Relaxed crystal structures

Mg15SnGe8Si8N32 (P1), relaxed in r2SCANh:
{"group": "P1", "cell": {"a": 9.891, "b": 9.794, "c": 9.713, "alpha": 116.98, "beta": 102.48, "gamma": 108.9}, "sites": [["Sn", "1a", 0.7781, 0.9207, 0.8442], ["Mg", "1a", 0.4589, 0.8322, 0.1256], ["Mg", "1a", 0.5415, 0.9163, 0.6288], ["Mg", "1a", 0.21, 0.8332, 0.8763], ["Mg", "1a", 0.2889, 0.9158, 0.3745], ["Mg", "1a", 0.9642, 0.8329, 0.6234], ["Mg", "1a", 0.0383, 0.9178, 0.1207], ["Mg", "1a", 0.712, 0.8377, 0.3818], ["Mg", "1a", 0.2882, 0.4127, 0.874], ["Mg", "1a", 0.9623, 0.3444, 0.1363], ["Mg", "1a", 0.0354, 0.408, 0.6197], ["Mg", "1a", 0.7101, 0.3324, 0.8768], ["Mg", "1a", 0.7893, 0.4191, 0.3783], ["Mg", "1a", 0.4606, 0.3344, 0.6281], ["Mg", "1a", 0.5456, 0.4224, 0.1275], ["Mg", "1a", 0.2102, 0.3358, 0.3775], ["Ge", "1a", 0.3238, 0.0708, 0.7452], ["Ge", "1a", 0.4249, 0.1718, 0.2527], ["Ge", "1a", 0.8208, 0.0708, 0.2416], ["Ge", "1a", 0.9258, 0.1708, 0.7504], ["Ge", "1a", 0.8268, 0.5612, 0.7437], ["Ge", "1a", 0.9264, 0.6724, 0.244], ["Ge", "1a", 0.3265, 0.5709, 0.2453], ["Ge", "1a", 0.4126, 0.6614, 0.7445], ["Si", "1a", 0.1851, 0.1765, 1.0055], ["Si", "1a", 0.5672, 0.0744, 0.9994], ["Si", "1a", 0.6717, 0.1641, 0.4951], ["Si", "1a", 0.0764, 0.0728, 0.4932], ["Si", "1a", 0.6701, 0.6648, 0.9913], ["Si", "1a", 0.0788, 0.5728, 0.995], ["Si", "1a", 0.1719, 0.6668, 0.4955], ["Si", "1a", 0.576, 0.5696, 0.4923], ["N", "1a", 0.3095, 0.875, 0.5642], ["N", "1a", 0.4338, 0.004, 0.0718], ["N", "1a", 0.1819, 0.0076, 0.8286], ["N", "1a", 0.5361, 0.886, 0.8277], ["N", "1a", 0.4738, 0.632, 0.9243], ["N", "1a", 0.7684, 0.1975, 0.159], ["N", "1a", 0.2048, 0.6279, 0.6589], ["N", "1a", 0.5323, 0.2005, 0.9239], ["N", "1a", 0.8059, 0.8752, 0.0493], ["N", "1a", 0.9407, 0.004, 0.567], ["N", "1a", 0.6792, 0.0019, 0.3223], ["N", "1a", 0.0681, 0.8952, 0.3219], ["N", "1a", 0.9755, 0.6356, 0.4204], ["N", "1a", 0.2723, 0.1976, 0.6594], ["N", "1a", 0.7198, 0.6452, 0.166], ["N", "1a", 0.0302, 0.1937, 0.4156], ["N", "1a", 0.8112, 0.3679, 0.5601], ["N", "1a", 0.9384, 0.5031, 0.0633], ["N", "1a", 0.6811, 0.5037, 0.8246], ["N", "1a", 0.0696, 0.3937, 0.8248], ["N", "1a", 1.0023, 0.1686, 0.9506], ["N", "1a", 0.274, 0.6982, 0.1621], ["N", "1a", 0.7163, 0.1398, 0.6655], ["N", "1a", 0.0342, 0.6974, 0.9222], ["N", "1a", 0.322, 0.3808, 0.0678], ["N", "1a", 0.4395, 0.5039, 0.5668], ["N", "1a", 0.1844, 0.5086, 0.3282], ["N", "1a", 0.5677, 0.3918, 0.3241], ["N", "1a", 0.4773, 0.1379, 0.4298], ["N", "1a", 0.7785, 0.6795, 0.6505], ["N", "1a", 0.2194, 0.1418, 0.1709], ["N", "1a", 0.5346, 0.697, 0.4222]]}

Mg16Ge7Si8CN32 (Cm), relaxed in r2SCANh:
{"group": "Cm", "cell": {"a": 15.152, "b": 12.136, "c": 10.038, "beta": 131.46}, "sites": [["Mg", "4b", 0, 0.1211, 0], ["Mg", "4b", 0.0002, 0.1215, 0.5192], ["Mg", "4b", 0.3263, 0.1234, 0.0843], ["Mg", "4b", 0.327, 0.1234, 0.5901], ["Mg", "4b", 0.3316, 0.3745, 0.0931], ["Mg", "4b", 0.3351, 0.3781, 0.5957], ["Mg", "4b", 0.4974, 0.1253, 0.0085], ["Mg", "4b", 0.4975, 0.1262, 0.509], ["Ge", "2a", 0.0866, 0, 0.348], ["Ge", "2a", 0.5882, 0, 0.3551], ["Ge", "2a", 0.5877, 0, 0.8539], ["Ge", "4b", 0.2384, 0.2506, 0.7545], ["Ge", "4b", 0.2412, 0.2498, 0.2589], ["Si", "2a", 0.2332, 0, 0.7562], ["Si", "2a", 0.2429, 0, 0.2475], ["Si", "2a", 0.7422, 0, 0.7585], ["Si", "2a", 0.743, 0, 0.2604], ["Si", "4b", 0.0848, 0.2497, 0.3501], ["Si", "4b", 0.0882, 0.2428, 0.8574], ["C", "2a", 0.0959, 0, 0.866], ["N", "2a", 0.0999, 0, 0.5436], ["N", "2a", 0.1075, 0, 0.0257], ["N", "2a", 0.2099, 0, 0.9083], ["N", "2a", 0.2296, 0, 0.4071], ["N", "2a", 0.6017, 0, 0.5521], ["N", "2a", 0.6029, 0, 0.0515], ["N", "2a", 0.7329, 0, 0.4214], ["N", "2a", 0.7328, 0, 0.9211], ["N", "4b", 0.0058, 0.3642, 0.7266], ["N", "4b", 0.0067, 0.3704, 0.2255], ["N", "4b", 0.0082, 0.1301, 0.2197], ["N", "4b", 0.0202, 0.1105, 0.749], ["N", "4b", 0.093, 0.2478, 0.5308], ["N", "4b", 0.0963, 0.2499, 0.0363], ["N", "4b", 0.226, 0.2507, 0.9248], ["N", "4b", 0.2272, 0.2512, 0.4283], ["N", "4b", 0.3172, 0.1171, 0.7931], ["N", "4b", 0.3199, 0.38, 0.7876], ["N", "4b", 0.3217, 0.1208, 0.2871], ["N", "4b", 0.3226, 0.3801, 0.2937]]}

Mg16TiGe7Si8N32 (Cm), relaxed in r2SCANh:
{"group": "Cm", "cell": {"a": 15.229, "b": 12.297, "c": 10.137, "beta": 131.66}, "sites": [["Mg", "4b", 0, 0.1245, 0], ["Mg", "4b", 0.0004, 0.1245, 0.5006], ["Mg", "4b", 0.0002, 0.3747, 0.501], ["Mg", "4b", 0.0007, 0.374, 0.0023], ["Mg", "4b", 0.1684, 0.1255, 0.9195], ["Mg", "4b", 0.1692, 0.1257, 0.4188], ["Mg", "4b", 0.169, 0.375, 0.4198], ["Mg", "4b", 0.1701, 0.374, 0.9208], ["Ti", "2a", 0.4127, 0, 0.6618], ["Ge", "2a", 0.4098, 0, 0.1548], ["Ge", "2a", 0.9093, 0, 0.6544], ["Ge", "2a", 0.9101, 0, 0.1555], ["Ge", "4b", 0.2594, 0.2502, 0.755], ["Ge", "4b", 0.2597, 0.2503, 0.2555], ["Si", "2a", 0.2548, 0, 0.7514], ["Si", "2a", 0.2557, 0, 0.2495], ["Si", "2a", 0.7562, 0, 0.2515], ["Si", "2a", 0.756, 0, 0.7514], ["Si", "4b", 0.4132, 0.2501, 0.1586], ["Si", "4b", 0.4141, 0.2524, 0.6599], ["N", "2a", 0.263, 0, 0.5886], ["N", "2a", 0.2643, 0, 0.0874], ["N", "2a", 0.3952, 0, 0.4588], ["N", "2a", 0.3962, 0, 0.9583], ["N", "2a", 0.7643, 0, 0.589], ["N", "2a", 0.7649, 0, 0.0893], ["N", "2a", 0.8961, 0, 0.4589], ["N", "2a", 0.896, 0, 0.9595], ["N", "4b", 0.179, 0.12, 0.2212], ["N", "4b", 0.179, 0.1203, 0.7227], ["N", "4b", 0.1792, 0.3802, 0.2226], ["N", "4b", 0.1788, 0.3802, 0.7221], ["N", "4b", 0.2733, 0.2505, 0.5868], ["N", "4b", 0.2736, 0.2497, 0.0874], ["N", "4b", 0.4041, 0.2505, 0.9789], ["N", "4b", 0.4045, 0.2507, 0.4793], ["N", "4b", 0.4902, 0.13, 0.283], ["N", "4b", 0.4898, 0.3722, 0.7827], ["N", "4b", 0.4905, 0.3698, 0.2833], ["N", "4b", 0.4924, 0.1357, 0.7868]]}

PbMg15Ge8Si8N32 (P1), relaxed in r2SCANh:
{"group": "P1", "cell": {"a": 9.809, "b": 9.847, "c": 9.813, "alpha": 117.36, "beta": 102.65, "gamma": 108.47}, "sites": [["Pb", "1a", 0.7992, 0.915, 0.8674], ["Mg", "1a", 0.4578, 0.8314, 0.1231], ["Mg", "1a", 0.5394, 0.9145, 0.6248], ["Mg", "1a", 0.2067, 0.8347, 0.8734], ["Mg", "1a", 0.2902, 0.9154, 0.3756], ["Mg", "1a", 0.9632, 0.8305, 0.6169], ["Mg", "1a", 0.0392, 0.9164, 0.1259], ["Mg", "1a", 0.711, 0.8336, 0.3771], ["Mg", "1a", 0.2911, 0.4157, 0.8744], ["Mg", "1a", 0.9617, 0.3488, 0.137], ["Mg", "1a", 0.0405, 0.4145, 0.6205], ["Mg", "1a", 0.7102, 0.335, 0.8766], ["Mg", "1a", 0.7878, 0.4253, 0.3865], ["Mg", "1a", 0.4597, 0.335, 0.626], ["Mg", "1a", 0.5434, 0.4133, 0.1229], ["Mg", "1a", 0.2098, 0.335, 0.3748], ["Ge", "1a", 0.3245, 0.071, 0.7453], ["Ge", "1a", 0.4185, 0.1639, 0.243], ["Ge", "1a", 0.8221, 0.073, 0.2526], ["Ge", "1a", 0.9311, 0.1813, 0.7486], ["Ge", "1a", 0.8254, 0.5597, 0.7396], ["Ge", "1a", 0.9266, 0.6718, 0.2435], ["Ge", "1a", 0.328, 0.5715, 0.2446], ["Ge", "1a", 0.4192, 0.6652, 0.7431], ["Si", "1a", 0.1791, 0.1789, 0.9993], ["Si", "1a", 0.573, 0.0744, 0.9988], ["Si", "1a", 0.6683, 0.1619, 0.4955], ["Si", "1a", 0.0786, 0.0744, 0.4959], ["Si", "1a", 0.6691, 0.6628, 0.9971], ["Si", "1a", 0.0801, 0.5757, 0.9945], ["Si", "1a", 0.1739, 0.6677, 0.4941], ["Si", "1a", 0.5747, 0.5613, 0.4839], ["N", "1a", 0.3106, 0.8758, 0.5642], ["N", "1a", 0.4334, -0.0016, 0.0637], ["N", "1a", 0.1796, 0.0092, 0.8262], ["N", "1a", 0.5511, 0.8908, 0.8237], ["N", "1a", 0.4729, 0.634, 0.9214], ["N", "1a", 0.7718, 0.1969, 0.1638], ["N", "1a", 0.2105, 0.635, 0.6598], ["N", "1a", 0.5345, 0.1974, 0.9224], ["N", "1a", 0.8091, 0.8733, 0.0813], ["N", "1a", 0.9401, 0.0058, 0.5666], ["N", "1a", 0.6756, 0.0008, 0.3257], ["N", "1a", 0.07, 0.8955, 0.3264], ["N", "1a", 0.9764, 0.6334, 0.4162], ["N", "1a", 0.2755, 0.1989, 0.6624], ["N", "1a", 0.7141, 0.6332, 0.1636], ["N", "1a", 0.0354, 0.1985, 0.4229], ["N", "1a", 0.8101, 0.3634, 0.561], ["N", "1a", 0.9397, 0.5061, 0.0622], ["N", "1a", 0.6816, 0.5074, 0.8251], ["N", "1a", 0.0734, 0.4017, 0.8223], ["N", "1a", 1.001, 0.1855, 0.9435], ["N", "1a", 0.2758, 0.6995, 0.1633], ["N", "1a", 0.7151, 0.1375, 0.6664], ["N", "1a", 0.0341, 0.6993, 0.9217], ["N", "1a", 0.322, 0.3821, 0.0662], ["N", "1a", 0.4412, 0.5034, 0.5645], ["N", "1a", 0.1868, 0.5094, 0.3276], ["N", "1a", 0.5577, 0.3801, 0.3123], ["N", "1a", 0.4722, 0.1363, 0.4248], ["N", "1a", 0.7773, 0.6564, 0.6206], ["N", "1a", 0.2104, 0.138, 0.1612], ["N", "1a", 0.538, 0.6969, 0.4241]]}

Mg15HgGe8Si8N32 (P1), relaxed in r2SCANh:
{"group": "P1", "cell": {"a": 9.799, "b": 9.806, "c": 9.796, "alpha": 117.36, "beta": 102.65, "gamma": 108.67}, "sites": [["Hg", "1a", 0.8021, 0.9184, 0.8681], ["Mg", "1a", 0.4586, 0.8329, 0.1242], ["Mg", "1a", 0.5426, 0.9154, 0.6275], ["Mg", "1a", 0.2084, 0.834, 0.8746], ["Mg", "1a", 0.2907, 0.9157, 0.3756], ["Mg", "1a", 0.9621, 0.8333, 0.6212], ["Mg", "1a", 0.0379, 0.9166, 0.1234], ["Mg", "1a", 0.7098, 0.8336, 0.3757], ["Mg", "1a", 0.2906, 0.4148, 0.8745], ["Mg", "1a", 0.9584, 0.3391, 0.1303], ["Mg", "1a", 0.0406, 0.4156, 0.6231], ["Mg", "1a", 0.7096, 0.3348, 0.8764], ["Mg", "1a", 0.7899, 0.4209, 0.381], ["Mg", "1a", 0.4594, 0.335, 0.6259], ["Mg", "1a", 0.5417, 0.4151, 0.1246], ["Mg", "1a", 0.2095, 0.3349, 0.3756], ["Ge", "1a", 0.3256, 0.0703, 0.7452], ["Ge", "1a", 0.4224, 0.1678, 0.2454], ["Ge", "1a", 0.8231, 0.0728, 0.2491], ["Ge", "1a", 0.9268, 0.175, 0.744], ["Ge", "1a", 0.8256, 0.5652, 0.744], ["Ge", "1a", 0.9257, 0.671, 0.2443], ["Ge", "1a", 0.326, 0.5711, 0.2454], ["Ge", "1a", 0.4225, 0.6679, 0.7452], ["Si", "1a", 0.1772, 0.1715, 0.9977], ["Si", "1a", 0.5765, 0.0753, 0.999], ["Si", "1a", 0.6698, 0.1647, 0.4956], ["Si", "1a", 0.0785, 0.0737, 0.4947], ["Si", "1a", 0.6696, 0.6645, 0.9958], ["Si", "1a", 0.0792, 0.5746, 0.9953], ["Si", "1a", 0.1729, 0.6672, 0.4948], ["Si", "1a", 0.5755, 0.5681, 0.4899], ["N", "1a", 0.3121, 0.8752, 0.564], ["N", "1a", 0.436, 0.0009, 0.0646], ["N", "1a", 0.1809, 0.0066, 0.8254], ["N", "1a", 0.5586, 0.8927, 0.8256], ["N", "1a", 0.4728, 0.6345, 0.9222], ["N", "1a", 0.7732, 0.2013, 0.1675], ["N", "1a", 0.2123, 0.636, 0.6616], ["N", "1a", 0.5355, 0.1989, 0.9237], ["N", "1a", 0.8096, 0.8742, 0.0745], ["N", "1a", 0.9392, 0.0034, 0.5641], ["N", "1a", 0.6781, 0.0035, 0.3259], ["N", "1a", 0.0698, 0.8948, 0.3246], ["N", "1a", 0.9757, 0.6363, 0.4205], ["N", "1a", 0.2756, 0.1983, 0.6625], ["N", "1a", 0.714, 0.6351, 0.1633], ["N", "1a", 0.0356, 0.1992, 0.4233], ["N", "1a", 0.8108, 0.3702, 0.563], ["N", "1a", 0.9392, 0.5034, 0.063], ["N", "1a", 0.6809, 0.5062, 0.8253], ["N", "1a", 0.0715, 0.3978, 0.824], ["N", "1a", 0.989, 0.1613, 0.9317], ["N", "1a", 0.2758, 0.6992, 0.1633], ["N", "1a", 0.7147, 0.1378, 0.6649], ["N", "1a", 0.0351, 0.6991, 0.923], ["N", "1a", 0.3157, 0.378, 0.0649], ["N", "1a", 0.4398, 0.5032, 0.5645], ["N", "1a", 0.1825, 0.5064, 0.3255], ["N", "1a", 0.5645, 0.3887, 0.3202], ["N", "1a", 0.4735, 0.1375, 0.4248], ["N", "1a", 0.7772, 0.6777, 0.6418], ["N", "1a", 0.2134, 0.1382, 0.163], ["N", "1a", 0.5363, 0.698, 0.4234]]}

CaMg15Ge8Si8N32 (P1), relaxed in r2SCANh:
{"group": "P1", "cell": {"a": 9.808, "b": 9.817, "c": 9.812, "alpha": 117.61, "beta": 102.58, "gamma": 108.54}, "sites": [["Ca", "1a", 0.7956, 0.9249, 0.8799], ["Mg", "1a", 0.4586, 0.8338, 0.1245], ["Mg", "1a", 0.5366, 0.9152, 0.6233], ["Mg", "1a", 0.2083, 0.8349, 0.8744], ["Mg", "1a", 0.2905, 0.9157, 0.3756], ["Mg", "1a", 0.9621, 0.8323, 0.6197], ["Mg", "1a", 0.0417, 0.9162, 0.1287], ["Mg", "1a", 0.7101, 0.834, 0.3762], ["Mg", "1a", 0.2916, 0.4169, 0.8759], ["Mg", "1a", 0.9621, 0.3429, 0.1302], ["Mg", "1a", 0.0395, 0.4152, 0.6225], ["Mg", "1a", 0.7099, 0.3354, 0.8766], ["Mg", "1a", 0.7891, 0.4161, 0.3769], ["Mg", "1a", 0.4594, 0.3358, 0.6265], ["Mg", "1a", 0.5423, 0.4144, 0.1252], ["Mg", "1a", 0.2095, 0.3354, 0.3755], ["Ge", "1a", 0.3249, 0.0711, 0.7451], ["Ge", "1a", 0.4217, 0.1685, 0.2456], ["Ge", "1a", 0.8239, 0.0696, 0.2495], ["Ge", "1a", 0.9291, 0.1767, 0.7461], ["Ge", "1a", 0.8252, 0.5673, 0.7434], ["Ge", "1a", 0.9252, 0.6704, 0.2443], ["Ge", "1a", 0.3274, 0.5718, 0.2456], ["Ge", "1a", 0.42, 0.6667, 0.7436], ["Si", "1a", 0.1765, 0.1737, 0.9965], ["Si", "1a", 0.5728, 0.0718, 0.9946], ["Si", "1a", 0.6698, 0.1653, 0.496], ["Si", "1a", 0.079, 0.0742, 0.4959], ["Si", "1a", 0.6705, 0.6642, 0.9974], ["Si", "1a", 0.0796, 0.5754, 0.9948], ["Si", "1a", 0.1719, 0.6665, 0.494], ["Si", "1a", 0.578, 0.5699, 0.4919], ["N", "1a", 0.3088, 0.8745, 0.5623], ["N", "1a", 0.436, 0.0016, 0.065], ["N", "1a", 0.1809, 0.007, 0.8248], ["N", "1a", 0.5517, 0.8899, 0.8197], ["N", "1a", 0.4737, 0.6357, 0.9225], ["N", "1a", 0.7741, 0.1927, 0.1579], ["N", "1a", 0.2098, 0.6339, 0.6595], ["N", "1a", 0.535, 0.1984, 0.9228], ["N", "1a", 0.8122, 0.8719, 0.0772], ["N", "1a", 0.9395, 0.0036, 0.5639], ["N", "1a", 0.678, 0.0037, 0.3258], ["N", "1a", 0.0704, 0.8942, 0.3268], ["N", "1a", 0.974, 0.6329, 0.4181], ["N", "1a", 0.2758, 0.1994, 0.6632], ["N", "1a", 0.7133, 0.6327, 0.1634], ["N", "1a", 0.0361, 0.1989, 0.4235], ["N", "1a", 0.8099, 0.3704, 0.5621], ["N", "1a", 0.9397, 0.5044, 0.0624], ["N", "1a", 0.6812, 0.506, 0.8249], ["N", "1a", 0.0721, 0.3989, 0.823], ["N", "1a", 0.9901, 0.1618, 0.9304], ["N", "1a", 0.2761, 0.6994, 0.1631], ["N", "1a", 0.715, 0.1376, 0.6649], ["N", "1a", 0.0354, 0.7002, 0.923], ["N", "1a", 0.3184, 0.3795, 0.0656], ["N", "1a", 0.4399, 0.5027, 0.5638], ["N", "1a", 0.1841, 0.5073, 0.3255], ["N", "1a", 0.5655, 0.3886, 0.3209], ["N", "1a", 0.473, 0.1372, 0.4245], ["N", "1a", 0.778, 0.6855, 0.6481], ["N", "1a", 0.2116, 0.1378, 0.1613], ["N", "1a", 0.5375, 0.6992, 0.4248]]}

Mg16HfGe8Si7N32 (Cm), relaxed in r2SCANh:
{"group": "Cm", "cell": {"a": 15.292, "b": 12.368, "c": 10.175, "beta": 131.64}, "sites": [["Mg", "4b", 0, 0.1243, 0], ["Mg", "4b", 0, 0.125, 0.5003], ["Mg", "4b", 0.0017, 0.3723, 0.495], ["Mg", "4b", 0.0032, 0.3703, 0.0106], ["Mg", "4b", 0.1653, 0.1271, 0.4144], ["Mg", "4b", 0.1676, 0.1264, 0.92], ["Mg", "4b", 0.171, 0.3754, 0.4218], ["Mg", "4b", 0.1742, 0.3716, 0.924], ["Hf", "2a", 0.4169, 0, 0.6692], ["Ge", "2a", 0.2524, 0, 0.7529], ["Ge", "2a", 0.2594, 0, 0.2477], ["Ge", "2a", 0.7601, 0, 0.2561], ["Ge", "2a", 0.7597, 0, 0.7548], ["Ge", "4b", 0.4098, 0.2504, 0.1544], ["Ge", "4b", 0.4123, 0.2565, 0.6595], ["Si", "2a", 0.4127, 0, 0.1529], ["Si", "2a", 0.9126, 0, 0.1579], ["Si", "2a", 0.9127, 0, 0.6576], ["Si", "4b", 0.2562, 0.2503, 0.7514], ["Si", "4b", 0.2583, 0.2501, 0.2546], ["N", "2a", 0.2532, 0, 0.5739], ["N", "2a", 0.272, 0, 0.0782], ["N", "2a", 0.4033, 0, 0.9711], ["N", "2a", 0.4072, 0, 0.4636], ["N", "2a", 0.7726, 0, 0.0862], ["N", "2a", 0.7731, 0, 0.5864], ["N", "2a", 0.9039, 0, 0.979], ["N", "2a", 0.9048, 0, 0.4789], ["N", "4b", 0.0017, 0.3602, 0.8035], ["N", "4b", 0.1777, 0.1329, 0.7244], ["N", "4b", 0.1793, 0.3703, 0.7208], ["N", "4b", 0.1802, 0.1298, 0.2213], ["N", "4b", 0.1822, 0.3696, 0.2272], ["N", "4b", 0.2658, 0.2496, 0.5903], ["N", "4b", 0.2678, 0.2484, 0.0941], ["N", "4b", 0.3952, 0.252, 0.9592], ["N", "4b", 0.3977, 0.2501, 0.4626], ["N", "4b", 0.4887, 0.3798, 0.2815], ["N", "4b", 0.4898, 0.3844, 0.7838], ["N", "4b", 0.491, 0.1198, 0.2771]]}

Mg15ZnGe8Si8N32 (P1), relaxed in r2SCANh:
{"group": "P1", "cell": {"a": 9.768, "b": 9.767, "c": 9.766, "alpha": 117.42, "beta": 102.46, "gamma": 108.89}, "sites": [["Zn", "1a", 0.7912, 0.9118, 0.8712], ["Mg", "1a", 0.4593, 0.8346, 0.1252], ["Mg", "1a", 0.5428, 0.9161, 0.6267], ["Mg", "1a", 0.2097, 0.8344, 0.8756], ["Mg", "1a", 0.2909, 0.9161, 0.3755], ["Mg", "1a", 0.9592, 0.8355, 0.6261], ["Mg", "1a", 0.0392, 0.9161, 0.1231], ["Mg", "1a", 0.7095, 0.8347, 0.3752], ["Mg", "1a", 0.2903, 0.4152, 0.8751], ["Mg", "1a", 0.9579, 0.3325, 0.1244], ["Mg", "1a", 0.0409, 0.4161, 0.6256], ["Mg", "1a", 0.7095, 0.3346, 0.8754], ["Mg", "1a", 0.7914, 0.4178, 0.3769], ["Mg", "1a", 0.4592, 0.3345, 0.6249], ["Mg", "1a", 0.5402, 0.4163, 0.125], ["Mg", "1a", 0.2096, 0.3347, 0.3756], ["Ge", "1a", 0.3256, 0.0706, 0.7456], ["Ge", "1a", 0.4251, 0.1702, 0.2455], ["Ge", "1a", 0.8253, 0.0721, 0.2451], ["Ge", "1a", 0.9237, 0.1692, 0.7451], ["Ge", "1a", 0.8256, 0.5706, 0.7459], ["Ge", "1a", 0.9249, 0.6704, 0.2456], ["Ge", "1a", 0.3247, 0.5705, 0.2454], ["Ge", "1a", 0.4258, 0.6709, 0.7462], ["Si", "1a", 0.1711, 0.1656, 0.9955], ["Si", "1a", 0.5801, 0.0753, 0.9969], ["Si", "1a", 0.6717, 0.1668, 0.4951], ["Si", "1a", 0.0783, 0.0736, 0.4949], ["Si", "1a", 0.6712, 0.667, 0.9946], ["Si", "1a", 0.0783, 0.5735, 0.9955], ["Si", "1a", 0.1719, 0.6671, 0.4956], ["Si", "1a", 0.5779, 0.5737, 0.4949], ["N", "1a", 0.3128, 0.8753, 0.5642], ["N", "1a", 0.4388, 0.002, 0.0633], ["N", "1a", 0.1805, 0.0048, 0.8249], ["N", "1a", 0.573, 0.8956, 0.8269], ["N", "1a", 0.474, 0.637, 0.9231], ["N", "1a", 0.7757, 0.202, 0.1662], ["N", "1a", 0.2151, 0.638, 0.6638], ["N", "1a", 0.5363, 0.1993, 0.9236], ["N", "1a", 0.8107, 0.876, 0.0619], ["N", "1a", 0.9384, 0.0019, 0.5635], ["N", "1a", 0.6807, 0.0052, 0.3246], ["N", "1a", 0.0693, 0.8944, 0.3238], ["N", "1a", 0.9749, 0.6388, 0.4244], ["N", "1a", 0.2757, 0.1986, 0.6628], ["N", "1a", 0.7143, 0.6382, 0.1629], ["N", "1a", 0.0359, 0.1992, 0.4232], ["N", "1a", 0.8119, 0.3754, 0.5639], ["N", "1a", 0.9383, 0.5016, 0.0638], ["N", "1a", 0.6804, 0.5053, 0.8247], ["N", "1a", 0.0691, 0.3935, 0.825], ["N", "1a", 0.9723, 0.1346, 0.9228], ["N", "1a", 0.2757, 0.6989, 0.163], ["N", "1a", 0.7138, 0.1373, 0.6629], ["N", "1a", 0.036, 0.6988, 0.9233], ["N", "1a", 0.3101, 0.3742, 0.0632], ["N", "1a", 0.4386, 0.5024, 0.5639], ["N", "1a", 0.1797, 0.5046, 0.3245], ["N", "1a", 0.5696, 0.3947, 0.3248], ["N", "1a", 0.4745, 0.1374, 0.4232], ["N", "1a", 0.7757, 0.6981, 0.6623], ["N", "1a", 0.2146, 0.1373, 0.1636], ["N", "1a", 0.5357, 0.6988, 0.4228]]}

Mg15BeGe8Si8N32 (P1), relaxed in r2SCANh:
{"group": "P1", "cell": {"a": 9.732, "b": 9.737, "c": 9.727, "alpha": 117.53, "beta": 102.26, "gamma": 108.96}, "sites": [["Be", "1a", 0.7753, 0.8946, 0.8698], ["Mg", "1a", 0.4599, 0.8356, 0.1265], ["Mg", "1a", 0.5458, 0.9172, 0.6288], ["Mg", "1a", 0.2111, 0.8349, 0.8773], ["Mg", "1a", 0.2914, 0.9162, 0.3756], ["Mg", "1a", 0.9552, 0.8384, 0.6337], ["Mg", "1a", 0.0387, 0.916, 0.1211], ["Mg", "1a", 0.7093, 0.8358, 0.3756], ["Mg", "1a", 0.29, 0.4148, 0.8756], ["Mg", "1a", 0.9575, 0.3269, 0.12], ["Mg", "1a", 0.0413, 0.4161, 0.6269], ["Mg", "1a", 0.7099, 0.3335, 0.8746], ["Mg", "1a", 0.7933, 0.4173, 0.3757], ["Mg", "1a", 0.4587, 0.3324, 0.6235], ["Mg", "1a", 0.5401, 0.4169, 0.1254], ["Mg", "1a", 0.2092, 0.3335, 0.375], ["Ge", "1a", 0.3255, 0.0698, 0.7458], ["Ge", "1a", 0.428, 0.1719, 0.2456], ["Ge", "1a", 0.8264, 0.0708, 0.2401], ["Ge", "1a", 0.9217, 0.1648, 0.7466], ["Ge", "1a", 0.8252, 0.5741, 0.7484], ["Ge", "1a", 0.9248, 0.6703, 0.2472], ["Ge", "1a", 0.3239, 0.5698, 0.2459], ["Ge", "1a", 0.4289, 0.6723, 0.7474], ["Si", "1a", 0.167, 0.1612, 0.9945], ["Si", "1a", 0.585, 0.0747, 0.9958], ["Si", "1a", 0.6738, 0.1681, 0.4947], ["Si", "1a", 0.0777, 0.0725, 0.4945], ["Si", "1a", 0.6717, 0.6677, 0.9927], ["Si", "1a", 0.0777, 0.5722, 0.9958], ["Si", "1a", 0.1716, 0.6674, 0.4969], ["Si", "1a", 0.5785, 0.5774, 0.4993], ["N", "1a", 0.3148, 0.8748, 0.5649], ["N", "1a", 0.4418, 0.002, 0.0618], ["N", "1a", 0.1803, 0.0031, 0.8248], ["N", "1a", 0.59, 0.8962, 0.8303], ["N", "1a", 0.4745, 0.638, 0.924], ["N", "1a", 0.7781, 0.2043, 0.1672], ["N", "1a", 0.2183, 0.6401, 0.6665], ["N", "1a", 0.5374, 0.1973, 0.9225], ["N", "1a", 0.8085, 0.8754, 0.0459], ["N", "1a", 0.9379, 0.0003, 0.5634], ["N", "1a", 0.6833, 0.006, 0.3229], ["N", "1a", 0.0687, 0.8935, 0.3218], ["N", "1a", 0.9749, 0.6424, 0.4294], ["N", "1a", 0.2757, 0.1977, 0.6626], ["N", "1a", 0.7151, 0.6414, 0.1629], ["N", "1a", 0.0353, 0.1974, 0.4213], ["N", "1a", 0.813, 0.3792, 0.5652], ["N", "1a", 0.9378, 0.5, 0.0648], ["N", "1a", 0.6791, 0.5025, 0.824], ["N", "1a", 0.0675, 0.3901, 0.8253], ["N", "1a", 0.9619, 0.1176, 0.9183], ["N", "1a", 0.2757, 0.6982, 0.1629], ["N", "1a", 0.7136, 0.1365, 0.6612], ["N", "1a", 0.0364, 0.698, 0.9236], ["N", "1a", 0.3072, 0.3711, 0.0625], ["N", "1a", 0.4366, 0.5, 0.5629], ["N", "1a", 0.1774, 0.5031, 0.3241], ["N", "1a", 0.574, 0.3997, 0.329], ["N", "1a", 0.4757, 0.1365, 0.4216], ["N", "1a", 0.7712, 0.713, 0.6815], ["N", "1a", 0.2166, 0.1366, 0.1646], ["N", "1a", 0.5352, 0.699, 0.4229]]}
